Relaxed surfaces of SnZr2O2 (I4/mmm)

Miller indices refer to the conventional cell with roughly a = 3.6 Å, c = 11.8 Å. A slab's termination, or an adsorbate's site, needn't be the most stable one. Unless it was free, the lattice is the bulk crystal's, which may come from another functional.

A (103) slab (12 O, 6 Sn and 12 Zr atoms), relaxed in r2SCAN+rVV10:
30
Lattice="3.6448 0 0 -1.8224 8.0869 0 0 0 29.7712" pbc="T T F"
O 1.822 2.173 7.473
Sn 1.822 5.726 7.921
Zr 1.822 0.206 8.246
Zr 0 3.096 8.214
O 0 1 8.848
O 0 7.917 10.256
Zr 0 5.785 10.712
Sn 1.822 3.248 10.774
Zr 0 0.714 11.091
O 1.822 6.64 11.524
O 0 5.365 12.842
Zr 0 3.282 13.421
Sn 1.822 0.708 13.583
Zr 1.822 6.219 13.638
O 1.822 4.117 14.198
O 0 2.895 15.573
Zr 0 0.793 16.134
Sn 0 6.303 16.188
Zr 1.822 3.73 16.35
O 1.822 1.647 16.929
O 0 0.372 18.247
Zr 1.822 6.298 18.68
Sn 0 3.764 18.997
Zr 1.822 1.227 19.059
O 0 7.182 19.515
O 1.822 6.012 20.923
Zr 0 6.806 21.526
Zr 1.822 3.916 21.557
Sn 0 1.286 21.85
O 0 4.839 22.298

A (215) slab (16 O, 8 Sn and 16 Zr atoms), relaxed in r2SCAN+rVV10:
40
Lattice="8.1501 0 0 -4.075 7.219 0 0 0 25.1198" pbc="T T F"
O 2.333 5.312 7.458
Sn 1.346 1.878 7.825
Zr 3.7 3.734 7.874
O 4.79 5.5 8.148
Zr 3.348 6.942 8.345
O -0.745 6.209 8.735
Zr 0.79 4.818 8.785
Sn 6.559 2.696 8.887
O 1.623 6.699 9.51
Zr 4.018 0.768 9.604
Zr -2.327 5.602 9.951
O 4.091 6.898 10.271
Sn 3.201 3.679 10.622
O 2.434 0.227 10.909
Zr 0.782 1.659 10.882
O 4.857 0.779 11.557
Zr 2.399 6.515 11.594
Sn 0.003 4.528 11.746
O 7.319 1.207 12.216
Zr 5.734 2.663 12.181
Zr 3.231 0.239 12.938
O 1.646 1.695 12.904
Sn 4.888 5.593 13.374
Zr 2.491 3.607 13.526
O 4.108 2.123 13.563
Zr 0.033 1.244 14.238
O 6.531 2.676 14.211
Sn 1.689 6.443 14.497
O 0.799 3.223 14.849
Zr -0.933 4.519 15.169
Zr 4.947 2.134 15.516
O 3.267 3.422 15.609
Sn 2.406 0.207 16.233
Zr 4.1 5.303 16.335
O 5.635 3.912 16.385
Zr 1.542 3.18 16.775
O 0.1 4.622 16.972
Zr 1.19 6.388 17.246
Sn -0.531 1.025 17.295
O 2.557 4.809 17.662

A (105) slab (24 O, 12 Sn and 24 Zr atoms), relaxed in r2SCAN+rVV10:
60
Lattice="7.2897 0 0 -1.8224 10.8875 0 0 0 26.9691" pbc="T T F"
O 3.653 2.081 7.258
Sn 0.007 0.02 7.705
O 1.919 4.652 7.964
O 5.375 4.681 7.965
Zr 2.003 2.602 8.187
Zr 5.289 2.64 8.192
Zr 0.016 5.299 8.845
O 0.007 3.181 8.936
Zr 3.624 5.416 8.964
Sn 5.511 7.962 9.186
Sn 1.771 7.916 9.322
O 1.925 1.682 10.019
O 5.373 1.692 10.012
Zr -0.079 10.412 10.145
Zr 3.739 10.425 10.121
O 3.653 0.101 10.918
Zr 0.006 2.373 10.985
Zr 3.649 2.383 11.099
O -0.002 0.199 11.174
Sn 1.825 4.841 11.413
Sn 5.487 4.905 11.363
Zr 0.01 7.328 12.001
Zr 3.637 7.334 12.005
O 3.671 9.477 12.04
O -0.027 9.485 12.072
Zr 1.827 10.116 12.92
O 5.465 7.929 12.981
O 1.824 7.958 13.018
Zr 5.462 10.113 13.12
Sn 1.861 1.721 13.493
Sn 5.428 1.751 13.476
Zr 0.006 4.246 13.849
Zr 3.64 4.243 14.05
O 0.003 6.43 13.988
O 3.643 6.402 13.951
O 1.796 4.882 14.929
O 5.494 4.875 14.897
Zr 1.83 7.025 14.964
Zr 5.457 7.031 14.968
Sn -0.02 9.454 15.606
Sn 3.642 9.519 15.556
O 0.002 3.273 15.795
Zr 3.641 1.09 15.87
Zr -0.006 1.099 15.984
O 3.637 3.371 16.051
Zr 1.728 3.935 16.848
Zr 5.546 3.947 16.824
O 1.916 1.78 16.957
O 5.365 1.79 16.95
Sn 3.696 6.444 17.647
Sn -0.044 6.398 17.783
O -0.007 0.291 18.033
Zr 1.844 8.943 18.005
Zr 5.451 9.061 18.124
Zr 2.001 0.832 18.777
Zr 5.287 0.87 18.782
O 0.092 9.678 19.004
O 3.549 9.707 19.005
Sn -0.007 3.452 19.264
O 3.637 1.391 19.711

A (112) slab (12 O, 6 Sn and 12 Zr atoms), relaxed in r2SCAN+rVV10:
30
Lattice="5.1546 0 0 0 6.4923 0 0 0 28.267" pbc="T T F"
Zr 0 3.9 7.989
O 1.233 2.231 8.154
O 3.922 2.231 8.154
Sn 2.577 5.488 8.164
Zr 0 0.738 8.916
Zr 2.577 2.65 9.647
O 1.268 1.198 10.582
O 3.887 1.198 10.582
Sn 0 4.436 10.715
Zr 2.577 6.131 11.306
Zr 0 1.756 12.254
Sn 2.577 3.439 12.867
O 1.289 0.197 12.959
O 3.865 0.197 12.959
Zr 0 5.067 13.66
Zr 2.577 0.756 14.607
O 1.288 5.625 15.308
O 3.866 5.625 15.308
Sn 0 2.383 15.4
Zr 2.577 4.067 16.013
Zr 0 6.184 16.961
Sn 2.577 1.386 17.552
O 1.309 4.624 17.685
O 3.845 4.624 17.685
Zr 0 3.173 18.62
Zr 2.577 5.085 19.351
Sn 0 0.335 20.103
O 1.345 3.591 20.113
O 3.81 3.591 20.113
Zr 2.577 1.923 20.278

A (102) slab (28 O, 14 Sn and 28 Zr atoms), relaxed in r2SCAN+rVV10:
70
Lattice="7.2897 0 0 0 13.9703 0 0 0 25.8825" pbc="T T F"
O 7.287 10.147 7.5
O 3.641 10.464 7.452
Sn 7.286 13.555 7.904
Zr 1.785 11.164 8.123
Zr 5.495 11.167 8.14
Zr 3.643 8.408 8.693
Zr 7.286 8.386 8.659
Sn 1.859 5.972 8.805
Sn 5.423 5.971 8.788
O 1.81 2.581 9.081
O 5.479 2.578 9.08
O 1.83 9.33 9.062
O 5.455 9.322 9.058
Zr 7.286 3.609 9.648
Zr 3.645 3.548 9.699
Zr 1.757 0.762 10.054
Zr 5.531 0.76 10.064
Sn 3.643 12.141 10.425
O 3.645 1.513 10.522
Sn 7.279 12.067 10.539
O 7.288 1.68 10.7
O 3.643 8.646 10.72
O 7.288 8.622 10.69
Zr 1.826 9.689 11.301
Zr 5.461 9.676 11.317
Zr 0.002 6.637 11.583
Zr 3.642 6.62 11.567
Sn 1.858 4.138 12.125
Sn 5.431 4.139 12.121
O 5.476 7.573 12.14
O 1.814 0.69 12.182
O 5.474 0.687 12.198
O 1.813 7.623 12.158
Zr 3.649 1.671 12.801
Zr 7.281 1.674 12.888
Zr 1.831 12.625 12.995
Zr 5.463 12.628 13.082
O 0.01 6.676 13.724
O 3.636 6.726 13.742
O 0.008 13.609 13.7
O 3.638 13.612 13.685
Sn 3.681 10.16 13.761
Sn 7.254 10.161 13.758
Zr 1.821 7.662 14.3
Zr 5.47 7.679 14.315
Zr 3.651 4.623 14.565
Zr 7.286 4.609 14.581
O 1.824 5.677 15.193
O 5.469 5.653 15.163
O 1.824 12.619 15.183
Sn 1.833 2.232 15.344
O 5.467 12.785 15.36
Sn 5.469 2.158 15.457
Zr 0.066 13.537 15.828
Zr 3.581 13.539 15.818
Zr 1.826 10.69 16.234
Zr 5.467 10.751 16.183
O 3.657 4.977 16.825
O 7.283 4.969 16.82
O 0.013 11.718 16.802
O 3.633 11.721 16.802
Sn 3.689 8.328 17.095
Sn 7.254 8.327 17.077
Zr 1.826 5.913 17.223
Zr 5.469 5.891 17.19
Zr 3.617 3.132 17.743
Zr 0.037 3.135 17.76
Sn 1.826 0.743 17.979
O 5.471 3.835 18.431
O 1.825 4.152 18.382

A (101) slab (16 O, 8 Sn and 16 Zr atoms), relaxed in r2SCAN+rVV10:
40
Lattice="6.4923 0 0 2.0462 6.9966 0 0 0 28.9419" pbc="T T F"
Sn 6.258 0.048 7.915
O 4.4 4.402 8.326
O 3.119 1.002 8.436
Zr 4.658 2.4 8.822
Zr 5.663 5.985 8.765
Zr 2.699 4.958 9.84
Zr 1.628 1.374 9.863
O 3.059 2.922 10.072
O 4.229 6.348 10.221
Sn 6.487 3.8 10.909
Sn 5.439 0.306 10.974
O 2.265 1.238 11.893
O 3.28 4.741 11.886
Zr 3.865 2.677 12.214
Zr 4.908 6.151 12.28
Zr 0.659 1.709 13.27
Zr 1.67 5.205 13.253
O 2.189 3.159 13.584
O 3.227 6.651 13.598
Sn 4.456 0.624 14.462
Sn 5.459 4.072 14.48
O 2.242 5.04 15.344
O 1.234 1.536 15.358
Zr 2.764 2.986 15.672
Zr 3.799 6.487 15.689
Zr 6.05 2.018 16.728
Zr 7.053 5.541 16.662
O 1.158 3.458 17.049
O 2.189 6.95 17.055
Sn 3.429 0.895 18.033
Sn 4.476 4.389 17.968
O 7.732 5.344 18.72
O 6.856 1.774 18.87
Zr 1.795 3.322 19.079
Zr 2.77 6.734 19.102
Zr 5.258 2.295 20.12
Zr 6.298 5.707 20.177
O 6.796 3.694 20.506
O 5.515 0.293 20.616
Sn 3.657 4.647 21.027

A (219) slab (20 O, 10 Sn and 20 Zr atoms), relaxed in r2SCAN+rVV10:
50
Lattice="8.1501 0 0 -2.445 9.4504 0 0 0 24.7639" pbc="T T F"
O -0.971 6.997 7.429
Sn 1.432 2.561 7.612
Zr -0.092 8.835 7.825
O 1.504 7.51 7.857
Zr 0.564 5.601 8.023
O 4.194 8.249 8.42
Sn 6.291 3.696 8.555
Zr 7.371 0.74 8.89
Zr 5.667 6.798 8.919
O -1.618 8.833 9.125
O 0.857 9.4 9.539
Sn 3.304 4.942 9.576
Zr 2.537 8.002 9.659
Zr 4.029 1.955 9.834
O 5.657 0.609 10.068
O -0.025 1.231 10.718
Zr 0.817 3.237 10.722
Sn 0.052 6.263 10.771
Zr -0.811 9.263 11.139
O 2.429 1.858 11.183
Zr 5.699 4.535 11.637
O 4.878 2.534 11.669
Sn 4.848 7.571 11.822
Zr 6.478 1.149 12.129
O 7.319 3.182 12.129
O 1.646 3.814 12.635
Zr 2.487 5.848 12.635
Sn 1.672 8.876 12.942
Zr 3.266 2.461 13.127
O 4.087 4.463 13.095
O 6.537 5.139 13.581
Zr -0.819 7.184 13.624
Sn 0.763 0.733 13.993
Zr -0.002 3.76 14.042
O 0.84 5.766 14.046
O 3.308 6.388 14.696
Zr 4.936 5.042 14.93
Zr 3.983 8.445 15.105
Sn 5.661 2.055 15.188
O 5.663 7.047 15.225
O -0.012 7.614 15.639
Zr 3.298 0.199 15.845
Zr 1.594 6.257 15.874
Sn 2.674 3.301 16.209
O 2.326 8.198 16.344
Zr 0.251 1.395 16.741
Zr -1.538 7.612 16.939
O 5.016 8.937 16.907
Sn -0.617 4.435 17.152
O 1.786 -0.001 17.335

A (217) slab (36 O, 18 Sn and 36 Zr atoms), relaxed in r2SCAN+rVV10:
90
Lattice="8.2897 0 0 -1.6026 16.2212 0 0 0 25.5965" pbc="T T F"
Sn 0.327 0.587 7.529
O 4.279 2.981 7.689
O 3.353 11.132 7.762
Zr 3.02 1.396 8.203
O 4.89 0.523 8.296
O 4.058 8.699 8.271
Zr 6.12 2.166 8.356
Zr 2.087 9.518 8.366
Zr 5.195 10.42 8.375
Sn -0.225 11.403 8.384
Sn 0.726 3.541 8.472
O 5.03 6.084 8.808
O 4.17 14.196 8.889
Zr 3.697 4.452 9.135
Zr 2.803 12.603 9.211
Zr 6.915 5.479 9.529
Zr 6.107 13.676 9.499
O 5.744 3.774 9.621
Sn 1.477 6.67 9.55
O 4.888 11.944 9.655
Sn 0.719 14.731 9.683
Zr 4.473 7.666 10.063
O 5.671 9.504 10.147
Zr 3.653 15.779 10.135
O 6.431 1.4 10.245
Zr 0.215 0.849 10.582
Zr -0.577 8.983 10.59
O 6.534 7.202 10.67
O 5.69 15.299 10.779
Sn 3.131 1.963 10.991
Sn 2.366 10.097 11.067
O 7.26 4.814 11.436
O 6.484 12.948 11.391
Zr 6.009 3.024 11.686
Zr 1.056 4.221 11.671
Zr 5.218 11.157 11.681
Zr 0.26 12.339 11.667
O -0.961 10.552 11.934
O -0.176 2.439 11.957
Sn 3.936 5.355 12.074
Sn 3.148 13.457 12.169
O 0.691 0.041 12.515
O -0.105 8.173 12.493
Zr 6.869 6.459 12.802
Zr 1.952 7.523 12.77
Zr 6.061 14.562 12.827
Zr 1.143 15.626 12.795
O 0.634 5.823 13.082
O -0.172 13.912 13.104
Sn 4.865 8.628 13.427
Sn 5.679 0.509 13.522
O 1.502 3.425 13.639
O 0.684 11.533 13.663
Zr 0.27 1.643 13.925
Zr 3.607 2.84 13.911
Zr -0.536 9.746 13.93
Zr 2.795 10.928 13.916
O 2.355 1.049 14.16
O 1.528 9.137 14.206
Sn 5.647 11.988 14.53
Sn 6.484 3.901 14.606
O 2.323 6.786 14.817
O 1.479 14.883 14.927
Zr 1.111 5.014 15.014
Zr 0.3 13.102 15.006
O 3.184 4.464 15.352
O 2.342 12.581 15.449
Zr 4.359 6.306 15.462
Zr 3.54 14.419 15.534
Sn 7.294 7.354 15.913
O 3.125 10.141 15.942
O 3.872 2.09 15.975
Sn 6.536 15.415 16.046
Zr 2.7 0.385 16.067
Zr 1.906 8.409 16.098
Zr 5.21 9.482 16.385
Zr 5.918 1.411 16.461
O 3.843 7.889 16.707
O 2.982 16.001 16.789
Sn 0.6 2.322 17.124
Zr 3.495 3.698 17.24
Sn -0.052 10.682 17.213
Zr 2.818 11.665 17.221
Zr 5.925 12.567 17.23
O 4.726 5.341 17.301
O 3.954 13.386 17.326
Zr 6.596 4.468 17.394
O 4.66 10.953 17.834
O 5.337 2.883 17.908
Sn 0.998 5.276 18.068
